Relaxed structures: In0.5625Al0.4375As0.75Sb0.25/GaAs0.4375Sb0.5625 on InAs(001)

Each layer is strained to the substrate's lattice, and an alloy is one quasirandom cell.

A superlattice of the two layers (Al11As26Ga24In13Sb22), relaxed in r2SCAN:
96
Lattice="8.6069 0 0 0 8.6069 0 0 0 35.0312" pbc="T T T"
In 0.05 0.071 0.647
Al 0.015 4.202 0.658
Al 4.207 0.006 0.765
Al 4.3 4.279 0.786
As 2.112 4.297 2.012
As 6.508 4.202 2.06
Sb 6.387 0.07 2.244
As 2.197 8.593 2.153
In 2.109 2.185 3.591
Al 6.539 2.294 3.641
In 2.084 6.403 3.63
In 6.538 6.303 3.701
As 8.534 2.178 5.053
Sb 4.392 2.283 5.178
Sb 4.29 6.339 5.342
As 0.024 6.442 5.265
In 8.584 0.086 6.677
In 8.605 4.228 6.696
In 4.316 0.067 6.847
Al 4.299 4.241 6.903
As 2.205 4.158 8.182
As 6.394 4.174 8.204
As 2.099 0.124 8.284
As 6.503 0.12 8.312
In 2.099 6.4 9.589
In 6.513 6.418 9.611
Al 2.148 2.192 9.663
Al 6.449 2.183 9.681
As 0.005 2.288 10.946
As 4.286 2.181 11.045
As 0.005 6.312 11.141
Sb 4.303 6.448 11.271
In 0.059 0.046 12.365
Al 4.211 0.18 12.521
Al 8.598 4.239 12.481
Al 4.318 4.142 12.6
As 2.113 4.254 13.796
As 2.189 0.042 13.888
As 6.507 4.162 13.912
Sb 6.411 0.12 13.978
In 2.108 6.422 15.323
In 2.044 2.18 15.408
In 6.525 6.352 15.428
Al 6.591 2.256 15.495
Sb 4.37 2.176 16.953
As 8.547 2.167 16.98
As 0.042 6.458 16.965
Sb 4.282 6.438 17.065
Ga 0.005 4.318 18.279
Ga 0.051 8.606 18.324
Ga 4.223 0.05 18.499
Ga 4.303 4.262 18.511
As 2.091 0.043 19.8
Sb 6.492 0.012 19.893
Sb 2.088 4.288 19.869
Sb 6.52 4.298 19.913
Ga 2.114 6.582 21.199
Ga 2.041 2.056 21.296
Ga 6.592 2.145 21.448
Ga 6.482 6.467 21.398
As 0.071 2.128 22.805
Sb 4.261 2.131 22.777
Sb 0.065 6.479 22.836
Sb 4.232 6.479 22.783
Ga 0.11 0.116 24.245
Ga 0.122 4.188 24.217
Ga 4.184 0.007 24.322
Ga 4.169 4.298 24.287
As 2.118 0.032 25.694
Sb 6.479 0.032 25.659
As 2.119 4.271 25.69
Sb 6.475 4.274 25.668
Ga 2.059 6.457 26.975
Ga 2.135 2.147 27.061
Ga 6.585 6.478 27.121
Ga 6.458 2.129 27.212
As 4.253 2.121 28.438
As 0.041 2.137 28.461
As 0.06 6.474 28.456
Sb 4.278 6.476 28.451
Ga 0.026 4.303 29.736
Ga 0.112 0.008 29.832
Ga 4.283 4.179 29.787
Ga 4.185 0.116 29.911
Sb 6.465 4.268 31.247
As 2.123 0.043 31.325
Sb 6.477 0.04 31.282
Sb 2.145 4.289 31.267
Ga 6.423 6.449 32.72
Ga 2.174 6.535 32.67
Ga 2.061 2.105 32.757
Ga 6.566 2.165 32.843
Sb 4.283 2.142 34.246
As 0.036 2.232 34.194
Sb 0.007 6.369 34.152
Sb 4.288 6.453 34.269
